Relaxed structures: Imm2 Cu2GeTe3(010) on Fm-3m KH(100)

4 cells of Cu2GeTe3(010) on 6 of KH(100), with [001] along [001]; the film is strained by −1.5% and −4.5% in the plane and +2.9% along its normal. The learned potential PET-MAD placed the film on the substrate, for up to three pairs of terminations. DFT then relaxed up to 6 Å on each side of the interface, with the rest of the substrate held and the rest of the film rigid, and the same atoms of each slab alone.

The interface (16 Cu, 8 Ge, 42 H, 42 K and 24 Te atoms), relaxed in r2SCAN+rVV10:
132
Lattice="3.9764 3.9764 0 -11.9292 11.9292 0 0 0 44.8" pbc="T T F"
K 0 0 6.814
K -3.977 3.976 6.814
K 0 3.976 6.814
K -7.953 7.953 6.814
K -3.977 7.953 6.814
K -7.953 11.929 6.814
H 1.983 1.987 6.861
H -1.993 5.963 6.861
H 1.983 5.963 6.861
H -5.97 9.94 6.861
H -1.993 9.94 6.861
H -5.97 13.916 6.861
H -0.002 0.004 9.624
K -1.979 1.996 9.628
K 1.997 1.996 9.628
H -3.978 3.98 9.624
H -0.002 3.98 9.624
K -5.955 5.973 9.628
K -1.979 5.973 9.628
H -7.954 7.957 9.624
H -3.978 7.957 9.624
K -9.932 9.949 9.628
K -5.955 9.949 9.628
H -7.954 11.933 9.624
K 0 0 12.435
H -1.988 1.988 12.435
H 1.988 1.988 12.435
K -3.976 3.976 12.435
K 0 3.976 12.435
H -5.965 5.965 12.435
H -1.988 5.965 12.435
K -7.953 7.953 12.435
K -3.976 7.953 12.435
H -9.941 9.941 12.435
H -5.965 9.941 12.435
K -7.953 11.929 12.435
H 0 0 15.247
K -1.988 1.988 15.247
K 1.988 1.988 15.247
H -3.976 3.976 15.247
H 0 3.976 15.247
K -5.965 5.965 15.247
K -1.988 5.965 15.247
H -7.953 7.953 15.247
H -3.976 7.953 15.247
K -9.941 9.941 15.247
K -5.965 9.941 15.247
H -7.953 11.929 15.247
K 0 0 18.058
H -1.988 1.988 18.058
H 1.988 1.988 18.058
K -3.976 3.976 18.058
K 0 3.976 18.058
H -5.965 5.965 18.058
H -1.988 5.965 18.058
K -7.953 7.953 18.058
K -3.976 7.953 18.058
H -9.941 9.941 18.058
H -5.965 9.941 18.058
K -7.953 11.929 18.058
K -5.945 5.979 20.728
H -11.914 11.939 20.784
K -9.924 13.928 20.848
K -1.947 1.982 20.872
H -4.03 4.043 20.898
H 0.012 4.003 20.872
K -1.935 5.927 20.872
H -7.88 7.894 20.898
K -9.942 9.978 20.873
K -5.997 9.989 20.873
H -7.921 11.936 20.872
H -3.956 7.967 20.965
K -11.894 11.955 23.489
H -9.928 13.921 23.526
H -1.917 2.01 23.613
K -3.821 3.843 23.639
H -2.062 6.031 23.562
K -8.074 8.098 23.638
H -5.886 9.855 23.563
H -9.909 10.002 23.615
K -3.932 7.985 23.794
K 0.112 3.947 24.073
K -7.973 12.034 24.081
H -5.715 6.192 24.289
Te -2.073 9.831 25.983
Te 0.613 6.558 26.825
Te -5.344 12.514 26.828
Te -8.334 15.494 26.867
Cu -3.98 4.996 27.215
Cu -6.905 7.924 27.215
Cu -1.063 1.901 27.507
Cu -9.998 10.838 27.51
Ge -2.938 8.961 28.894
Ge -0.32 5.787 29.124
Ge -6.114 11.581 29.127
Te -2.957 6.22 29.156
Te -5.679 8.944 29.156
Ge -9.169 14.662 29.166
Te 0.117 3.148 29.273
Te -8.752 12.019 29.275
Cu -3.804 5.2 31.328
Cu -6.699 8.096 31.328
Cu -0.863 2.15 31.384
Te 0.681 6.722 31.361
Te -2.291 9.608 31.369
Cu -9.751 11.037 31.385
Te -5.177 12.581 31.362
Te -8.2 15.63 31.389
Te 0.232 3.19 33.423
Cu -0.301 5.639 33.439
Te -2.75 6.173 33.423
Cu -3.283 8.621 33.439
Te -5.733 9.155 33.423
Cu -6.266 11.603 33.439
Te -8.715 12.137 33.423
Cu -9.248 14.586 33.439
Te 0.644 6.572 35.586
Te -2.338 9.554 35.586
Te -5.321 12.536 35.586
Te -8.303 15.518 35.586
Ge -0.683 2.262 35.691
Ge -3.665 5.244 35.691
Ge -6.647 8.226 35.691
Ge -9.63 11.209 35.691
Cu -0.599 5.329 37.342
Cu -3.581 8.312 37.342
Cu -6.564 11.294 37.342
Cu -9.546 14.276 37.342
Te 0.077 3.026 38.025
Te -2.905 6.008 38.025
Te -5.887 8.991 38.025
Te -8.87 11.973 38.025

The strained slab of Imm2 Cu2GeTe3(010) alone (16 Cu, 8 Ge and 24 Te atoms), relaxed in r2SCAN+rVV10:
48
Lattice="3.9764 3.9764 0 -11.9292 11.9292 0 0 0 25.6" pbc="T T F"
Te 0.623 6.553 7.173
Te -2.359 9.536 7.173
Te -5.342 12.518 7.173
Te -8.324 15.5 7.173
Cu -1.054 1.894 7.872
Cu -4.037 4.876 7.872
Cu -7.019 7.858 7.872
Cu -10.001 10.841 7.872
Ge -0.17 5.761 9.49
Ge -3.152 8.743 9.49
Ge -6.135 11.725 9.49
Ge -9.117 14.708 9.49
Te 0.163 3.111 9.647
Te -2.819 6.094 9.647
Te -5.802 9.076 9.647
Te -8.784 12.058 9.647
Cu -0.784 2.167 11.789
Cu -3.766 5.15 11.789
Te 0.754 6.687 11.769
Cu -6.748 8.132 11.789
Te -2.229 9.669 11.769
Cu -9.731 11.114 11.789
Te -5.211 12.651 11.769
Te -8.193 15.634 11.769
Te 0.264 3.218 13.837
Te -2.718 6.2 13.837
Te -5.7 9.182 13.837
Te -8.683 12.165 13.837
Cu -0.269 5.666 13.852
Cu -3.251 8.649 13.852
Cu -6.233 11.631 13.852
Cu -9.216 14.613 13.852
Te 0.676 6.599 16
Te -2.306 9.582 16
Te -5.288 12.564 16
Te -8.271 15.546 16
Ge -0.65 2.289 16.105
Ge -3.633 5.272 16.105
Ge -6.615 8.254 16.105
Ge -9.597 11.236 16.105
Cu -0.567 5.357 17.756
Cu -3.549 8.339 17.756
Cu -6.531 11.322 17.756
Cu -9.514 14.304 17.756
Te 0.11 3.054 18.439
Te -2.873 6.036 18.439
Te -5.855 9.018 18.439
Te -8.837 12.001 18.439
